Relaxed surfaces of Ag2InAlTe4 (I-4)

Miller indices refer to the conventional cell with roughly a = 6.5 Å, c = 12.6 Å. A slab's termination, or an adsorbate's site, needn't be the most stable one. Unless it was free, the lattice is the bulk crystal's, which may come from another functional.

A (110) slab (12 Ag, 6 Al, 6 In and 24 Te atoms), relaxed in r2SCAN+rVV10:
48
Lattice="9.0633 0 0 0 12.3868 0 0 0 27.9949" pbc="T T F"
Te 7.086 4.467 7.23
Te 2.494 10.578 7.219
Ag 1.836 0.481 8.391
Te 0.394 8.689 8.506
Te 4.801 1.223 8.858
In 8.103 6.21 9.003
Al 6.623 2.99 9.292
Te 4.591 7.674 9.435
Al 2.68 9.468 9.548
Te 9.033 1.847 9.774
Ag 2.841 2.579 10.137
Ag 7.156 8.618 10.206
Ag 4.486 0.305 11.404
Te 6.657 4.405 11.594
Ag 8.761 6.247 11.647
Te 2.152 4.695 11.773
In 4.521 6.248 11.818
Te 2.408 10.82 11.767
In 0.032 12.328 11.784
Te 6.732 10.823 11.855
Te 4.376 1.639 13.851
Te 8.931 7.79 13.885
Ag 6.803 2.982 14.006
Al 2.236 3.194 13.958
Ag 2.26 9.175 13.988
Al 6.827 9.388 14.037
Te 0.133 1.596 14.11
Te 4.687 7.833 14.144
Te 2.331 4.629 16.14
In 4.542 0.055 16.177
Te 6.655 4.627 16.228
In 9.031 6.135 16.211
Te 6.911 10.889 16.222
Ag 0.303 0.054 16.348
Te 2.406 10.598 16.401
Ag 4.577 6.498 16.591
Ag 1.907 2.425 17.789
Ag 6.223 8.772 17.858
Te 0.03 8.04 18.221
Al 6.384 3.274 18.447
Te 4.472 1.48 18.56
Al 2.44 9.184 18.703
In 0.961 0.016 18.992
Te 4.262 7.416 19.137
Te 8.669 2.496 19.489
Ag 7.227 6.675 19.604
Te 6.569 4.385 20.776
Te 1.977 10.661 20.765
